Relaxed structures from a DFT study of gaseous GaMe2(dmp); name: (3-dimethylaminopropyl)dimethylgallium

They can include metastable forms and fragments. An ion may have rearranged or come apart. Learned potentials proposed many of the starting structures.

The neutral form of GaMe2(dmp) (7 C, 1 Ga, 18 H and 1 N atoms, singlet), relaxed in ωB97X-D3(BJ):
27
pbc="F F F"
Ga -0.494 -0.628 -0.937
C 0.989 -1.558 -1.889
H 1.384 -2.421 -1.328
H 1.833 -0.888 -2.123
H 0.616 -1.948 -2.852
C -1.937 -1.782 -0.197
H -2.699 -1.224 0.37
H -1.54 -2.576 0.458
H -2.459 -2.289 -1.026
C -0.878 1.26 -1.503
C -0.468 2.168 -0.333
C 0.746 1.588 0.395
N 0.488 0.191 0.822
C 1.737 -0.504 1.154
C -0.427 0.144 1.971
H -1.928 1.438 -1.785
H -0.267 1.499 -2.391
H -1.301 2.277 0.381
H -0.214 3.196 -0.649
H 1.049 2.196 1.268
H 1.599 1.554 -0.302
H 1.518 -1.551 1.405
H 2.409 -0.491 0.286
H 2.242 -0.026 2.013
H 0.007 0.67 2.84
H -0.621 -0.903 2.24
H -1.386 0.608 1.711

The cation of GaMe2(dmp) (7 C, 1 Ga, 18 H and 1 N atoms, charge +1, doublet), relaxed in ωB97X-D3(BJ):
27
pbc="F F F"
Ga 0.388 -1.144 0.247
C 2.268 -1.18 0.747
H 2.757 -2.061 0.305
H 2.813 -0.283 0.419
H 2.368 -1.261 1.842
C -1.095 -2.4 0.156
H -1.55 -2.52 1.153
H -0.726 -3.386 -0.162
H -1.881 -2.082 -0.543
C 0.541 -0.476 -2.077
C -0.226 0.804 -1.966
C 0.075 1.567 -0.675
N -0.323 0.786 0.531
C 0.301 1.372 1.743
C -1.796 0.779 0.698
H 1.638 -0.436 -2.048
H 0.103 -1.333 -2.599
H 0.068 1.454 -2.814
H -1.305 0.628 -2.086
H 1.156 1.756 -0.601
H -0.438 2.543 -0.661
H -0.046 2.407 1.887
H 1.393 1.366 1.64
H 0.02 0.778 2.624
H -2.06 0.176 1.577
H -2.281 0.339 -0.181
H -2.165 1.807 0.842

The neutral form of GaMe(dmp) (6 C, 1 Ga, 15 H and 1 N atoms, doublet), relaxed in ωB97X-D3(BJ):
23
pbc="F F F"
Ga -1.474 0.168 0.7
C -1.351 -1.349 2.007
H -2.042 -1.16 2.845
H -1.623 -2.323 1.571
H -0.334 -1.427 2.431
C -0.38 1.81 1.149
C 0.739 1.904 0.104
C 1.227 0.508 -0.285
N 0.104 -0.339 -0.75
C 0.465 -1.76 -0.734
C -0.341 0.049 -2.096
H -0.963 2.742 1.192
H 0.051 1.65 2.154
H 0.381 2.432 -0.795
H 1.612 2.481 0.459
H 1.65 0.016 0.605
H 2.018 0.54 -1.059
H -0.408 -2.363 -1.019
H 1.292 -1.969 -1.438
H 0.771 -2.053 0.278
H -1.195 -0.577 -2.389
H 0.476 -0.075 -2.831
H -0.674 1.094 -2.098

The cation of GaMe(dmp) (6 C, 1 Ga, 15 H and 1 N atoms, charge +1, singlet), relaxed in ωB97X-D3(BJ):
23
pbc="F F F"
Ga -0.795 0.056 1.126
C -1.944 -1.396 1.656
H -2.659 -1.081 2.429
H -2.503 -1.783 0.791
H -1.335 -2.22 2.063
C -0.008 1.823 1.289
C 0.758 2.034 -0.03
C 1.365 0.716 -0.516
N 0.328 -0.364 -0.54
C 0.941 -1.711 -0.541
C -0.579 -0.215 -1.704
H -0.743 2.615 1.49
H 0.681 1.809 2.151
H 0.089 2.449 -0.799
H 1.571 2.767 0.087
H 2.148 0.388 0.185
H 1.823 0.805 -1.514
H 0.151 -2.475 -0.537
H 1.568 -1.847 -1.436
H 1.568 -1.837 0.353
H -1.348 -0.999 -1.674
H -0.011 -0.305 -2.644
H -1.067 0.77 -1.684

The anion of GaMe(dmp) (6 C, 1 Ga, 15 H and 1 N atoms, charge -1, singlet), relaxed in ωB97X-D3(BJ):
23
pbc="F F F"
Ga -1.892 0.226 0.674
C -1.224 -1.208 2.071
H -1.729 -0.952 3.025
H -1.516 -2.246 1.821
H -0.132 -1.182 2.268
C -0.469 1.728 1.2
C 0.65 1.837 0.16
C 1.165 0.456 -0.254
N 0.117 -0.369 -0.855
C 0.429 -1.785 -0.821
C -0.236 0.056 -2.198
H -0.962 2.711 1.323
H -0.033 1.456 2.184
H 0.284 2.368 -0.738
H 1.531 2.423 0.503
H 1.51 -0.068 0.652
H 2.039 0.536 -0.944
H -0.441 -2.36 -1.177
H 1.307 -2.039 -1.457
H 0.634 -2.094 0.213
H -1.084 -0.546 -2.557
H 0.619 -0.052 -2.905
H -0.568 1.103 -2.191
